Relaxed point defects in MgHf3N4 (Pm-3m)

Each is one defect in a periodic cell, named by the atoms that it adds and removes. Nearby atoms may have rearranged, and its site needn't be the most stable one. Unless it was free, the lattice is the bulk crystal's, which may come from another functional.

O in place of one N atom (Hf27Mg9N35O), relaxed in r2SCAN:
72
Lattice="0 -4.486 -8.972 -8.972 0 4.486 -4.486 8.972 0" pbc="T T T"
N -4.495 -4.482 -6.715
N -2.24 -2.253 -6.729
Hf -4.485 -2.233 -6.73
N -4.483 0.002 -6.728
Hf -2.24 -0.005 -6.713
Hf -4.479 2.236 -6.725
N -6.725 2.257 -6.727
Hf -6.726 4.487 -6.728
N -4.47 4.487 -6.74
N -4.499 -2.253 -4.481
N -8.954 -2.25 -4.486
Hf -2.238 -2.234 -4.495
N 0 -2.241 -4.483
Hf -6.725 -2.15 -4.488
Mg -8.968 0.002 -4.485
N -6.729 0.002 -4.478
Mg -4.477 0.007 -4.481
N -2.24 0 -4.472
Hf -11.212 2.154 -4.482
Hf -6.725 2.233 -4.495
N -4.487 2.241 -4.481
Hf -2.24 2.227 -4.491
N -8.983 2.254 -4.483
O -11.212 4.488 -4.485
Mg -8.946 4.487 -4.484
N -6.727 4.481 -4.483
Mg -4.498 4.484 -4.48
N -6.726 -2.256 -2.261
N -11.211 2.261 -2.257
N -8.984 4.485 -2.255
Hf -8.966 -2.235 -2.233
Hf -4.487 -2.237 -2.235
N -8.967 0.004 -2.237
Hf -6.725 -0.005 -2.219
N -4.481 0.005 -2.238
Hf -2.24 -0.01 -2.243
Hf -8.972 2.238 -2.235
Hf -4.482 2.245 -2.242
N -2.239 2.238 -2.237
N -6.726 2.252 -2.246
Hf -11.214 4.494 -2.155
Hf -6.725 4.5 -2.241
N -4.485 4.484 -2.246
N -6.725 6.73 -2.241
Hf -4.478 6.728 -2.249
Mg -8.976 0.003 -0.001
N -6.724 0.013 0.009
Mg -4.467 0.006 -0.003
N -2.239 0.009 0
Mg -0.019 0.004 0.001
N -8.968 2.245 0.001
N -4.478 2.249 -0.003
Hf -6.725 2.262 0.007
Hf -2.241 2.257 0.012
N -11.213 4.477 -0.006
Mg -8.96 4.487 0.003
N -6.725 4.49 -0.011
Mg -4.488 4.483 -0.003
Hf -11.211 6.731 0.001
N -8.965 6.731 -0.001
Hf -6.727 6.725 0.011
N -4.467 6.742 -0.002
Hf -6.723 -0.006 2.158
Hf -8.966 2.251 2.237
Hf -11.211 4.496 2.221
N -8.97 4.486 2.239
Hf -6.725 4.496 2.229
Hf -8.972 6.725 2.236
N -8.953 0.005 2.257
N -6.727 2.23 2.259
N -11.212 6.745 2.263
N -11.209 4.488 4.481

One Mg vacancy (Hf27Mg8N36), relaxed in r2SCAN:
71
Lattice="0 -4.486 -8.972 -8.972 0 4.486 -4.486 8.972 0" pbc="T T T"
Hf -2.241 0.007 -6.753
Hf -4.496 2.289 -6.774
Hf -6.679 4.482 -6.777
Hf -4.493 -2.267 -6.731
N -2.247 -2.239 -6.725
N -4.484 -0.016 -6.726
N -6.731 2.238 -6.732
N -4.482 4.487 -6.631
Hf -6.775 -2.288 -4.476
N -4.47 -2.24 -4.488
Hf -2.219 -2.245 -4.479
N 0 -2.243 -4.486
N -8.973 -2.145 -4.49
Mg -8.976 0.022 -4.493
N -6.721 0.005 -4.498
Mg -4.479 -0.007 -4.493
N -2.246 -0.002 -4.502
N -8.969 2.247 -4.494
N -4.474 2.235 -4.481
Hf -2.243 2.243 -4.486
Hf -11.263 2.293 -4.482
Hf -6.714 2.254 -4.474
N -11.117 4.49 -4.487
Mg -8.95 4.493 -4.49
N -6.725 4.494 -4.483
Mg -4.479 4.49 -4.464
Hf -8.968 -2.291 -2.293
Hf -6.74 0.012 -2.258
N -4.491 -0.012 -2.251
Hf -8.96 2.258 -2.254
Hf -11.26 4.476 -2.289
N -6.724 -2.246 -2.241
Hf -4.486 -2.243 -2.243
N -8.98 0.003 -2.247
Hf -2.198 0.01 -2.197
N -11.218 2.241 -2.238
N -6.729 2.243 -2.243
Hf -4.498 2.228 -2.232
N -2.24 2.245 -2.248
N -8.967 4.498 -2.235
Hf -6.718 4.474 -2.228
N -4.478 4.483 -2.239
N -6.734 6.732 -2.245
Hf -4.49 6.777 -2.193
Mg -8.979 -0.004 -0.022
N -6.733 -0.008 -0.003
Mg -4.508 -0.007 0.004
N -2.341 -0.004 0.001
Hf -6.744 2.232 -0.012
N -4.489 2.239 0.008
Hf -2.195 2.193 -0.004
N -8.984 2.251 -0.005
N -11.212 4.488 0.016
Mg -8.979 4.493 0.007
N -6.737 4.481 0.012
Mg -4.482 4.464 0.007
N -2.243 4.486 0
N -4.485 6.631 0.004
Hf -11.239 6.731 -0.007
N -8.988 6.726 0.002
Hf -6.683 6.774 -0.01
N -8.976 -0.001 2.145
N -4.486 0 2.243
N -6.727 2.248 2.246
N -8.974 4.502 2.24
Hf -6.729 4.486 2.243
N -11.211 6.725 2.239
Hf -8.965 6.753 2.245
Hf -6.779 0.004 2.291
Hf -8.962 2.197 2.288
Hf -11.217 4.479 2.267
